Relaxed surfaces of SiS2 (P42/nmc)

Miller indices refer to the conventional cell with roughly a = 3.4 Å, c = 10.9 Å. A slab's termination, or an adsorbate's site, needn't be the most stable one. Unless it was free, the lattice is the bulk crystal's, which may come from another functional.

A (001) slab (4 S and 2 Si atoms), relaxed in PBEsol:
6
Lattice="3.3482 0 0 0 3.3482 0 0 0 22.1242" pbc="T T F"
S 1.674 0 6.866
Si 1.674 1.674 8.216
S 0 1.674 9.568
S 1.674 0 12.556
Si 0 0 13.908
S 0 1.674 15.258
